Relaxed surfaces of Sr4Ta2O9 (P-3c1)

Miller indices refer to the conventional cell with roughly a = 5.9 Å, c = 15.2 Å. A slab's termination, or an adsorbate's site, needn't be the most stable one. Unless it was free, the lattice is the bulk crystal's, which may come from another functional.

A (0001) slab (18 O, 8 Sr and 4 Ta atoms), relaxed in r2SCAN:
30
Lattice="5.9045 0 0 -2.9522 5.1134 0 0 0 29.7044" pbc="T T F"
Sr 0 3.409 7.88
O 4.226 0.011 8.719
O 0.849 1.448 8.719
O 3.782 3.654 8.719
Ta 0 0 9.654
Sr 2.952 1.704 10.01
O 1.481 0.129 11.126
O 5.052 1.218 11.126
O 2.324 3.766 11.126
Sr 0 3.409 11.834
Ta 0 0 12.679
O 0.579 1.614 13.509
O -1.844 3.805 13.509
O 1.265 4.808 13.509
Sr 2.952 1.704 14.328
Sr 0 3.409 15.376
O 1.687 0.306 16.195
O 4.796 1.308 16.195
O 2.374 3.5 16.195
Ta 0 0 17.026
Sr 2.952 1.704 17.871
O 0.628 1.347 18.578
O -2.1 3.896 18.578
O 1.471 4.984 18.578
Sr 0 3.409 19.694
Ta 0 0 20.051
O -0.829 1.459 20.986
O 2.103 3.666 20.986
O -1.274 5.102 20.986
Sr 2.952 1.704 21.824
